Relaxed structures from a DFT study of MeNCH2 adsorbed on α-cristobalite SiO2(101) with 4.9 single silanols per nm²

They can include metastable forms and reference structures, such as a clean host or a free molecule. Learned potentials proposed many of the starting structures, and made any amorphous part.

A slab (C2H21NO64Si32), relaxed in r2SCAN+rVV10 with the first 40 atoms held:
120
Lattice="12.8567 0 0 -2.0524 12.6918 0 0 0 29" pbc="T T F"
H 7.08 2.814 5
H 3.353 5.987 5
H -0.375 9.16 5
H 8.755 12.333 5
H 1.73 0.184 5.474
H 10.859 3.357 5.474
H 7.132 6.53 5.474
H 3.405 9.703 5.474
O 5.86 1.102 6.332
O 2.133 4.275 6.332
O 11.262 7.448 6.332
O 7.535 10.621 6.332
Si 6.589 2.542 6.355
Si 2.862 5.715 6.355
Si -0.866 8.888 6.355
Si 8.264 12.061 6.355
Si 2.254 0.294 6.843
O 9.267 0.518 6.773
Si 11.383 3.467 6.843
O 5.539 3.691 6.773
Si 7.656 6.64 6.843
O 1.812 6.864 6.773
Si 3.929 9.813 6.843
O 10.941 10.037 6.773
O 0 2.816 6.898
O 9.129 5.989 6.898
O 5.402 9.162 6.898
O 1.675 12.335 6.898
Si 5.232 0.017 7.345
O 2.383 1.84 7.29
Si 1.505 3.19 7.345
O 11.512 5.013 7.29
Si 10.634 6.363 7.345
O 7.785 8.186 7.29
Si 6.907 9.536 7.345
O 4.058 11.358 7.29
O 7.806 2.577 7.414
O 4.078 5.75 7.414
O 0.351 8.923 7.414
O 9.48 12.096 7.414
Si 5.374 4.891 7.85
Si 1.649 8.065 7.849
Si 9.105 1.718 7.854
O 10.407 2.674 7.864
O 6.68 5.844 7.866
O 2.954 9.017 7.865
Si 10.781 11.239 7.853
O -0.773 12.195 7.862
O 5.267 0.665 8.821
O 1.545 3.835 8.821
O 10.64 6.981 8.839
O 6.936 10.163 8.828
O 5.149 4.309 9.339
O 1.431 7.495 9.343
O 8.913 1.146 9.354
O 10.609 10.68 9.36
O 0.076 2.165 10.208
O 1.811 11.648 10.22
Si 4.613 0.391 10.262
Si 0.869 3.577 10.255
O 9.198 5.358 10.322
Si 10.003 6.765 10.307
O 5.514 8.507 10.295
Si 6.295 9.923 10.284
O 3.564 1.569 10.611
O -0.145 4.782 10.595
O 5.27 11.131 10.605
O 9.018 7.994 10.655
Si 9.394 1.355 10.888
Si 5.648 4.494 10.866
Si 1.953 7.678 10.863
Si -1.752 10.897 10.888
O 3.42 7.035 11.033
O 10.871 0.747 11.115
O 7.114 3.853 11.052
O -0.278 10.286 11.122
O 9.505 2.919 11.271
O 5.775 6.049 11.275
O 2.085 9.235 11.272
O -1.641 12.465 11.268
O 5.77 0.427 11.392
Si 12.412 1.138 11.355
O 2.025 3.572 11.39
Si 8.633 4.276 11.391
O 11.184 6.749 11.416
Si 4.952 7.442 11.379
O 7.463 9.964 11.398
Si 1.274 10.628 11.367
Si 3.342 2.704 11.743
O 8.357 0.559 11.844
O 4.612 3.701 11.829
Si -0.346 5.891 11.761
O 0.92 6.898 11.837
Si 8.798 9.132 11.797
Si 5.037 12.251 11.751
O 10.069 10.126 11.852
O -0.244 1.86 12.808
O 5.146 8.103 12.846
O 1.508 11.329 12.822
O 8.67 4.882 12.895
H 0.649 1.811 13.174
O 3.015 2 13.179
H -0.516 4.192 13.2
O -0.561 5.156 13.194
H 9.492 5.259 13.225
H 2.417 11.294 13.154
O 4.681 11.522 13.165
H 3.329 1.097 13.302
O 8.615 8.486 13.268
H 5.071 10.655 13.323
H 7.736 8.143 13.458
H 4.865 7.449 13.565
H 2.434 6.233 13.918
H 6.268 5.143 14.047
C 3.232 5.581 14.265
N 4.41 6.03 14.359
H 2.981 4.544 14.512
C 5.47 5.141 14.793
H 5.122 4.115 14.951
H 5.9 5.53 15.718

A slab (C2H21NO64Si32), relaxed in r2SCAN+rVV10 with the first 40 atoms held:
120
Lattice="12.8567 0 0 -2.0524 12.6918 0 0 0 29" pbc="T T F"
H 7.08 2.814 5
H 3.353 5.987 5
H -0.375 9.16 5
H 8.755 12.333 5
H 1.73 0.184 5.474
H 10.859 3.357 5.474
H 7.132 6.53 5.474
H 3.405 9.703 5.474
O 5.86 1.102 6.332
O 2.133 4.275 6.332
O 11.262 7.448 6.332
O 7.535 10.621 6.332
Si 6.589 2.542 6.355
Si 2.862 5.715 6.355
Si -0.866 8.888 6.355
Si 8.264 12.061 6.355
Si 2.254 0.294 6.843
O 9.267 0.518 6.773
Si 11.383 3.467 6.843
O 5.539 3.691 6.773
Si 7.656 6.64 6.843
O 1.812 6.864 6.773
Si 3.929 9.813 6.843
O 10.941 10.037 6.773
O 0 2.816 6.898
O 9.129 5.989 6.898
O 5.402 9.162 6.898
O 1.675 12.335 6.898
Si 5.232 0.017 7.345
O 2.383 1.84 7.29
Si 1.505 3.19 7.345
O 11.512 5.013 7.29
Si 10.634 6.363 7.345
O 7.785 8.186 7.29
Si 6.907 9.536 7.345
O 4.058 11.358 7.29
O 7.806 2.577 7.414
O 4.078 5.75 7.414
O 0.351 8.923 7.414
O 9.48 12.096 7.414
Si 9.107 1.719 7.853
O 10.406 2.678 7.864
Si 5.379 4.893 7.853
O 6.68 5.849 7.862
Si 1.651 8.064 7.851
O 2.952 9.021 7.863
Si 10.779 11.237 7.853
O -0.775 12.192 7.863
O 5.222 0.65 8.833
O 1.515 3.845 8.815
O 10.649 7.007 8.824
O 6.936 10.187 8.818
O 1.464 7.471 9.341
O 10.583 10.655 9.347
O 8.935 1.145 9.355
O 5.202 4.33 9.357
O 0.044 2.204 10.244
O 5.428 8.56 10.22
Si 6.238 9.962 10.247
Si 4.554 0.466 10.292
Si 0.833 3.619 10.253
O 9.164 5.38 10.254
Si 9.966 6.788 10.262
O 1.694 11.753 10.314
O 3.582 1.708 10.625
O -0.187 4.835 10.567
O 8.958 8.008 10.581
O 5.235 11.187 10.558
Si 9.392 1.378 10.893
Si 5.652 4.575 10.894
Si 1.92 7.717 10.876
Si 11.046 10.885 10.883
O -0.352 10.255 11.149
O 10.86 0.785 11.188
O 9.489 2.95 11.246
O 7.114 3.956 11.187
O 5.785 6.149 11.237
O 3.392 7.116 11.158
O 2.036 9.291 11.198
O -1.682 12.455 11.224
O 5.738 0.461 11.404
Si 12.419 1.15 11.387
O 1.986 3.66 11.377
Si 8.668 4.329 11.39
O 11.118 6.805 11.399
Si 4.936 7.515 11.366
O 7.382 9.972 11.391
Si 1.19 10.653 11.4
Si -0.408 5.943 11.73
Si 8.714 9.121 11.736
Si 5.011 12.285 11.728
O 8.323 0.604 11.834
Si 3.313 2.823 11.786
O 0.859 6.944 11.825
O 9.975 10.127 11.834
O 4.588 3.83 11.851
O -0.158 1.808 12.85
O 5.18 8.213 12.823
O 8.921 4.989 12.861
O 1.384 11.225 12.906
O -0.753 5.206 13.142
H 6.093 8.178 13.145
O 8.362 8.386 13.148
O 4.717 11.528 13.142
H 0.76 1.773 13.16
O 2.969 2.168 13.21
H 9.84 4.967 13.166
H 4.975 10.6 13.204
H 2.285 11.458 13.158
H 6.458 2.213 13.333
H -0.322 4.363 13.322
H 8.766 7.528 13.319
H 3.73 1.829 13.785
C 6.278 2.131 14.407
N 5.069 1.362 14.622
H 6.119 3.147 14.774
H 7.153 1.692 14.895
C 5.11 0.331 15.349
H 2.147 12.446 15.498
H 3.978 12.678 15.83

A slab (C2H21NO64Si32), relaxed in r2SCAN+rVV10 with the first 40 atoms held:
120
Lattice="12.8567 0 0 -2.0524 12.6918 0 0 0 29" pbc="T T F"
H 7.08 2.814 5
H 3.353 5.987 5
H -0.375 9.16 5
H 8.755 12.333 5
H 1.73 0.184 5.474
H 10.859 3.357 5.474
H 7.132 6.53 5.474
H 3.405 9.703 5.474
O 5.86 1.102 6.332
O 2.133 4.275 6.332
O 11.262 7.448 6.332
O 7.535 10.621 6.332
Si 6.589 2.542 6.355
Si 2.862 5.715 6.355
Si -0.866 8.888 6.355
Si 8.264 12.061 6.355
Si 2.254 0.294 6.843
O 9.267 0.518 6.773
Si 11.383 3.467 6.843
O 5.539 3.691 6.773
Si 7.656 6.64 6.843
O 1.812 6.864 6.773
Si 3.929 9.813 6.843
O 10.941 10.037 6.773
O 0 2.816 6.898
O 9.129 5.989 6.898
O 5.402 9.162 6.898
O 1.675 12.335 6.898
Si 5.232 0.017 7.345
O 2.383 1.84 7.29
Si 1.505 3.19 7.345
O 11.512 5.013 7.29
Si 10.634 6.363 7.345
O 7.785 8.186 7.29
Si 6.907 9.536 7.345
O 4.058 11.358 7.29
O 7.806 2.577 7.414
O 4.078 5.75 7.414
O 0.351 8.923 7.414
O 9.48 12.096 7.414
Si 1.648 8.063 7.848
Si 9.107 1.72 7.854
O 10.409 2.676 7.863
Si 5.377 4.892 7.853
O 6.679 5.847 7.863
O 2.952 9.018 7.866
Si 10.779 11.238 7.851
O -0.774 12.192 7.864
O 5.256 0.651 8.825
O 1.539 3.839 8.82
O 10.671 7.009 8.821
O 6.905 10.158 8.837
O 1.432 7.466 9.333
O 10.574 10.669 9.349
O 8.933 1.162 9.36
O 5.188 4.318 9.353
O 0.125 2.144 10.226
O 9.193 5.351 10.21
Si 4.61 0.429 10.282
Si 0.878 3.577 10.261
Si 9.989 6.76 10.254
O 5.454 8.554 10.331
Si 6.265 9.956 10.305
O 1.762 11.712 10.303
O 3.593 1.645 10.596
O -0.166 4.763 10.599
O 8.979 7.97 10.589
O 5.284 11.191 10.647
Si 9.424 1.386 10.89
Si 5.667 4.54 10.885
Si 1.922 7.676 10.86
Si 11.081 10.858 10.875
O 10.897 0.775 11.13
O 7.14 3.927 11.124
O 3.384 7.035 11.081
O -0.307 10.223 11.072
O 2.055 9.238 11.226
O 9.538 2.956 11.261
O 5.783 6.107 11.251
O -1.65 12.419 11.274
O 5.779 0.471 11.393
Si 12.449 1.119 11.372
O 2.031 3.619 11.395
Si 8.682 4.319 11.357
O 11.142 6.754 11.392
Si 4.908 7.459 11.398
O 7.451 9.947 11.407
Si 1.234 10.625 11.382
Si 3.357 2.758 11.748
Si -0.391 5.891 11.739
O 4.621 3.76 11.845
O 0.872 6.9 11.825
Si 8.769 9.078 11.756
O 10.044 10.074 11.84
Si 5.058 12.324 11.792
O 8.384 0.622 11.856
O -0.174 1.821 12.827
O 8.89 5.037 12.811
O 4.977 8.048 12.909
O 1.476 11.249 12.858
H 0.735 1.783 13.159
O 3.003 2.029 13.163
H 9.785 4.988 13.173
O -0.704 5.174 13.171
H 8.637 7.382 13.205
O 8.51 8.337 13.179
H 5.823 8.378 13.23
H 3.43 1.184 13.347
H -0.403 4.264 13.275
O 4.851 11.674 13.259
H 3.953 11.376 13.438
H -0.965 8.83 13.512
H 1.256 10.561 13.568
H 2.867 8.594 14.442
N 0.903 9.124 14.368
C -0.475 8.689 14.479
C 1.83 8.29 14.571
H -0.565 7.64 14.781
H 1.632 7.25 14.853
H -0.998 9.327 15.194

A slab (C2H21NO64Si32), relaxed in r2SCAN+rVV10 with the first 40 atoms held:
120
Lattice="12.8567 0 0 -2.0524 12.6918 0 0 0 29" pbc="T T F"
H 7.08 2.814 5
H 3.353 5.987 5
H -0.375 9.16 5
H 8.755 12.333 5
H 1.73 0.184 5.474
H 10.859 3.357 5.474
H 7.132 6.53 5.474
H 3.405 9.703 5.474
O 5.86 1.102 6.332
O 2.133 4.275 6.332
O 11.262 7.448 6.332
O 7.535 10.621 6.332
Si 6.589 2.542 6.355
Si 2.862 5.715 6.355
Si -0.866 8.888 6.355
Si 8.264 12.061 6.355
Si 2.254 0.294 6.843
O 9.267 0.518 6.773
Si 11.383 3.467 6.843
O 5.539 3.691 6.773
Si 7.656 6.64 6.843
O 1.812 6.864 6.773
Si 3.929 9.813 6.843
O 10.941 10.037 6.773
O 0 2.816 6.898
O 9.129 5.989 6.898
O 5.402 9.162 6.898
O 1.675 12.335 6.898
Si 5.232 0.017 7.345
O 2.383 1.84 7.29
Si 1.505 3.19 7.345
O 11.512 5.013 7.29
Si 10.634 6.363 7.345
O 7.785 8.186 7.29
Si 6.907 9.536 7.345
O 4.058 11.358 7.29
O 7.806 2.577 7.414
O 4.078 5.75 7.414
O 0.351 8.923 7.414
O 9.48 12.096 7.414
Si 9.107 1.72 7.853
O 10.408 2.676 7.863
Si 5.378 4.89 7.85
O 6.678 5.848 7.863
Si 1.651 8.064 7.853
O 2.952 9.021 7.863
Si 10.781 11.238 7.854
O -0.776 12.196 7.863
O 5.242 0.67 8.816
O 1.519 3.834 8.823
O 10.661 7.014 8.819
O 6.893 10.178 8.828
O 5.191 4.292 9.339
O 1.462 7.482 9.349
O 8.932 1.155 9.357
O 10.607 10.663 9.357
O 9.152 5.394 10.226
Si 9.964 6.795 10.249
O 1.71 11.732 10.249
Si 4.559 0.452 10.255
O 0.028 2.214 10.256
Si 0.834 3.621 10.262
O 5.415 8.589 10.304
Si 6.221 9.994 10.284
O 3.544 1.673 10.565
O -0.171 4.844 10.579
O 8.965 8.023 10.561
O 5.248 11.234 10.62
Si 9.378 1.405 10.894
Si 5.647 4.547 10.872
Si 1.921 7.719 10.886
Si 11.062 10.901 10.895
O 10.84 0.788 11.199
O 9.509 2.98 11.231
O 7.117 3.946 11.159
O 5.766 6.123 11.178
O 3.38 7.097 11.168
O 2.041 9.291 11.22
O -0.328 10.307 11.193
O -1.695 12.473 11.242
O 5.711 0.492 11.381
Si 12.395 1.161 11.392
O 1.986 3.637 11.399
Si 8.661 4.345 11.367
O 11.11 6.805 11.392
Si 4.927 7.488 11.396
O 7.41 9.994 11.388
Si 1.231 10.675 11.39
Si 3.319 2.779 11.729
Si -0.414 5.955 11.736
Si 8.728 9.124 11.724
O 4.583 3.783 11.825
O 0.846 6.96 11.834
O 9.991 10.132 11.841
Si 4.985 12.344 11.787
O 8.314 0.658 11.851
O 8.906 5.036 12.827
O -0.202 1.815 12.864
O 5.162 8.055 12.898
O 1.512 11.328 12.854
O 2.974 2.041 13.141
O -0.766 5.22 13.148
H 6.081 8.236 13.134
O 8.405 8.372 13.136
H 0.719 1.798 13.163
H 9.818 4.998 13.15
H 8.701 7.458 13.224
H 2.43 11.293 13.163
O 4.644 11.686 13.209
H 3.413 1.203 13.326
H -0.352 4.369 13.326
H 7.908 12.067 13.564
H 5.395 11.337 13.794
C 7.842 11.316 14.349
N 6.709 10.852 14.662
H 8.768 10.982 14.827
H 6.062 8.989 15.317
C 6.614 9.848 15.701
H 7.592 9.524 16.068
H 6.028 10.255 16.527

A slab (C2H21NO64Si32), relaxed in r2SCAN+rVV10 with the first 40 atoms held:
120
Lattice="12.8567 0 0 -2.0524 12.6918 0 0 0 29" pbc="T T F"
H 7.08 2.814 5
H 3.353 5.987 5
H -0.375 9.16 5
H 8.755 12.333 5
H 1.73 0.184 5.474
H 10.859 3.357 5.474
H 7.132 6.53 5.474
H 3.405 9.703 5.474
O 5.86 1.102 6.332
O 2.133 4.275 6.332
O 11.262 7.448 6.332
O 7.535 10.621 6.332
Si 6.589 2.542 6.355
Si 2.862 5.715 6.355
Si -0.866 8.888 6.355
Si 8.264 12.061 6.355
Si 2.254 0.294 6.843
O 9.267 0.518 6.773
Si 11.383 3.467 6.843
O 5.539 3.691 6.773
Si 7.656 6.64 6.843
O 1.812 6.864 6.773
Si 3.929 9.813 6.843
O 10.941 10.037 6.773
O 0 2.816 6.898
O 9.129 5.989 6.898
O 5.402 9.162 6.898
O 1.675 12.335 6.898
Si 5.232 0.017 7.345
O 2.383 1.84 7.29
Si 1.505 3.19 7.345
O 11.512 5.013 7.29
Si 10.634 6.363 7.345
O 7.785 8.186 7.29
Si 6.907 9.536 7.345
O 4.058 11.358 7.29
O 7.806 2.577 7.414
O 4.078 5.75 7.414
O 0.351 8.923 7.414
O 9.48 12.096 7.414
Si 10.776 11.238 7.845
Si 9.108 1.72 7.853
O 10.409 2.677 7.863
Si 5.377 4.891 7.855
O 6.68 5.846 7.864
Si 1.648 8.066 7.853
O 2.954 9.016 7.865
O -0.774 12.189 7.866
O 5.274 0.641 8.83
O 1.534 3.83 8.825
O 10.673 7.01 8.819
O 6.914 10.154 8.839
O 10.531 10.657 9.33
O 8.944 1.157 9.359
O 5.184 4.316 9.353
O 1.43 7.505 9.354
O 0.137 2.12 10.238
O 9.217 5.32 10.197
Si 4.63 0.377 10.282
Si 0.89 3.554 10.273
Si 9.996 6.738 10.25
O 5.482 8.508 10.304
Si 6.274 9.922 10.303
O 1.813 11.643 10.265
O 3.595 1.579 10.6
O -0.151 4.736 10.632
O 8.968 7.93 10.595
O 5.283 11.143 10.659
Si 11.071 10.824 10.842
Si 9.433 1.369 10.89
Si 5.666 4.513 10.889
Si 1.923 7.687 10.886
O -0.316 10.181 10.968
O 10.905 0.756 11.138
O 7.149 3.914 11.108
O 3.388 7.046 11.072
O 9.544 2.936 11.274
O 5.766 6.075 11.283
O 2.034 9.235 11.329
O -1.647 12.379 11.261
O 5.784 0.411 11.41
Si 12.461 1.086 11.373
O 2.054 3.576 11.395
Si 8.69 4.302 11.35
O 11.153 6.744 11.383
Si 4.916 7.446 11.395
O 7.454 9.909 11.414
Si 1.194 10.622 11.364
Si 3.37 2.699 11.747
Si -0.386 5.883 11.749
O 8.39 0.599 11.844
O 4.638 3.698 11.839
O 0.881 6.882 11.837
Si 8.776 9.045 11.756
O 10.047 10.045 11.825
Si 5.077 12.283 11.802
O -0.143 1.746 12.844
O 8.893 5.036 12.797
O 1.286 11.354 12.803
O 4.992 8.074 12.887
H 0.783 1.763 13.13
O 3.015 1.956 13.155
H 9.788 4.986 13.161
O -0.743 5.204 13.189
H 8.614 7.349 13.195
O 8.558 8.313 13.192
H 5.845 8.367 13.222
H 3.37 1.065 13.268
O 4.947 11.647 13.282
H -0.347 4.349 13.387
H 0.615 11.011 13.482
H 4.155 11.135 13.468
H 0.086 8.48 13.802
H 10.794 11.812 14.087
C -0.748 9.05 14.21
N -0.647 10.306 14.307
H 11.207 8.506 14.507
C -1.768 11.064 14.826
H 10.227 10.433 15.064
H -1.446 11.603 15.719

A slab (C2H21NO64Si32), relaxed in r2SCAN+rVV10 with the first 40 atoms held:
120
Lattice="12.8567 0 0 -2.0524 12.6918 0 0 0 29" pbc="T T F"
H 7.08 2.814 5
H 3.353 5.987 5
H -0.375 9.16 5
H 8.755 12.333 5
H 1.73 0.184 5.474
H 10.859 3.357 5.474
H 7.132 6.53 5.474
H 3.405 9.703 5.474
O 5.86 1.102 6.332
O 2.133 4.275 6.332
O 11.262 7.448 6.332
O 7.535 10.621 6.332
Si 6.589 2.542 6.355
Si 2.862 5.715 6.355
Si -0.866 8.888 6.355
Si 8.264 12.061 6.355
Si 2.254 0.294 6.843
O 9.267 0.518 6.773
Si 11.383 3.467 6.843
O 5.539 3.691 6.773
Si 7.656 6.64 6.843
O 1.812 6.864 6.773
Si 3.929 9.813 6.843
O 10.941 10.037 6.773
O 0 2.816 6.898
O 9.129 5.989 6.898
O 5.402 9.162 6.898
O 1.675 12.335 6.898
Si 5.232 0.017 7.345
O 2.383 1.84 7.29
Si 1.505 3.19 7.345
O 11.512 5.013 7.29
Si 10.634 6.363 7.345
O 7.785 8.186 7.29
Si 6.907 9.536 7.345
O 4.058 11.358 7.29
O 7.806 2.577 7.414
O 4.078 5.75 7.414
O 0.351 8.923 7.414
O 9.48 12.096 7.414
Si 5.376 4.888 7.844
Si 1.649 8.065 7.85
Si 9.107 1.721 7.852
O 10.408 2.677 7.861
O 6.675 5.85 7.865
O 2.954 9.017 7.865
Si 10.784 11.239 7.854
O -0.774 12.197 7.863
O 5.259 0.686 8.808
O 1.548 3.851 8.813
O 10.652 7.024 8.818
O 6.856 10.125 8.854
O 5.191 4.24 9.312
O 1.435 7.49 9.343
O 8.942 1.155 9.357
O 10.629 10.672 9.36
O 0.109 2.185 10.22
O 9.184 5.398 10.237
Si 4.624 0.441 10.263
Si 0.885 3.605 10.255
Si 10.002 6.795 10.272
O 1.869 11.673 10.261
Si 6.284 9.997 10.361
O 5.458 8.618 10.55
O 3.553 1.605 10.602
O -0.14 4.804 10.589
O 9.007 8.009 10.648
O 5.314 11.239 10.714
Si 5.697 4.466 10.829
Si 9.452 1.41 10.876
Si 1.966 7.666 10.862
Si -1.71 10.902 10.882
O 3.431 7.018 11.024
O 10.912 0.772 11.122
O 7.173 3.865 11.08
O 5.828 6.044 11.125
O -0.233 10.301 11.119
O 9.604 2.986 11.203
O -1.607 12.47 11.245
Si 8.699 4.315 11.344
O 2.114 9.228 11.26
O 5.797 0.559 11.363
Si 12.458 1.148 11.363
O 2.047 3.628 11.381
O 11.177 6.788 11.384
Si 4.961 7.362 11.449
O 7.536 10.066 11.384
Si 1.321 10.632 11.383
Si 3.356 2.747 11.737
Si -0.364 5.918 11.744
O 4.65 3.719 11.813
O 0.918 6.902 11.836
Si 8.821 9.165 11.769
Si 5.058 12.415 11.812
O 8.396 0.703 11.867
O 10.118 10.123 11.852
O -0.174 1.841 12.822
O 8.859 4.98 12.825
H 4.173 9.447 12.94
O 1.555 11.291 12.854
N 5.18 7.655 13.112
H 2.475 11.375 13.149
H 0.726 1.787 13.172
O 2.997 2.063 13.171
H 9.752 4.962 13.194
O -0.712 5.188 13.157
O 8.502 8.52 13.229
H -0.371 4.297 13.291
H 8.618 7.57 13.336
O 4.661 11.843 13.266
H 3.448 1.246 13.406
H 6.145 5.842 13.582
C 4.716 8.864 13.693
H 5.237 11.168 13.703
H 6.617 9.358 13.808
C 5.594 6.638 14.078
O 5.794 9.674 14.216
H 4.047 8.684 14.541
H 4.733 6.199 14.595
H 6.254 7.084 14.826
